Relaxed structures: Ru3PtGa4

In Ru3PtGa4, every Pt atom was replaced by Ni, Cu, Pd or Ir. Each began in the structure of Ru3PtGa4, and the atoms and the lattice relaxed within its symmetry.

Ru3PtGa4 (R-3m), relaxed in PBEsol (GPAW):
{"group": "R-3m", "cell": {"a": 4.252, "c": 20.893}, "sites": [["Ga", "6c", 0, 0, 0.1218], ["Ga", "6c", 0, 0, 0.3718], ["Pt", "3b", 0, 0, 0.5], ["Ru", "3a", 0, 0, 0], ["Ru", "6c", 0, 0, 0.2467]]}

Ru3NiGa4 (R-3m), relaxed in PBEsol (GPAW):
{"group": "R-3m", "cell": {"a": 4.197, "c": 20.589}, "sites": [["Ga", "6c", 0, 0, 0.1245], ["Ga", "6c", 0, 0, 0.3749], ["Ni", "3b", 0, 0, 0.5], ["Ru", "3a", 0, 0, 0], ["Ru", "6c", 0, 0, 0.2461]]}

Ru3CuGa4 (R-3m), relaxed in PBEsol (GPAW):
{"group": "R-3m", "cell": {"a": 4.234, "c": 20.636}, "sites": [["Cu", "3b", 0, 0, 0.5], ["Ga", "6c", 0, 0, 0.1223], ["Ga", "6c", 0, 0, 0.3729], ["Ru", "3a", 0, 0, 0], ["Ru", "6c", 0, 0, 0.2448]]}

Ru3PdGa4 (R-3m), relaxed in PBEsol (GPAW):
{"group": "R-3m", "cell": {"a": 4.247, "c": 20.831}, "sites": [["Ga", "6c", 0, 0, 0.1224], ["Ga", "6c", 0, 0, 0.3723], ["Pd", "3b", 0, 0, 0.5], ["Ru", "3a", 0, 0, 0], ["Ru", "6c", 0, 0, 0.2468]]}

Ru3IrGa4 (R-3m), relaxed in PBEsol (GPAW):
{"group": "R-3m", "cell": {"a": 4.242, "c": 20.797}, "sites": [["Ga", "6c", 0, 0, 0.1238], ["Ga", "6c", 0, 0, 0.3737], ["Ir", "3b", 0, 0, 0.5], ["Ru", "3a", 0, 0, 0], ["Ru", "6c", 0, 0, 0.249]]}

Ru3NiGa4 (R-3m), held on the lattice of Ru3PtGa4, relaxed in r2SCAN (VASP):
{"group": "R-3m", "cell": {"a": 4.26, "c": 20.947}, "sites": [["Ga", "6c", 0, 0, 0.1241], ["Ga", "6c", 0, 0, 0.3745], ["Ni", "3b", 0, 0, 0.5], ["Ru", "3a", 0, 0, 0], ["Ru", "6c", 0, 0, 0.2455]]}

Ru3NiGa4 (R-3m), held on the lattice of Ru3PtGa4, relaxed in PBEsol (GPAW):
{"group": "R-3m", "cell": {"a": 4.252, "c": 20.894}, "sites": [["Ga", "6c", 0, 0, 0.1242], ["Ga", "6c", 0, 0, 0.3746], ["Ni", "3b", 0, 0, 0.5], ["Ru", "3a", 0, 0, 0], ["Ru", "6c", 0, 0, 0.2458]]}
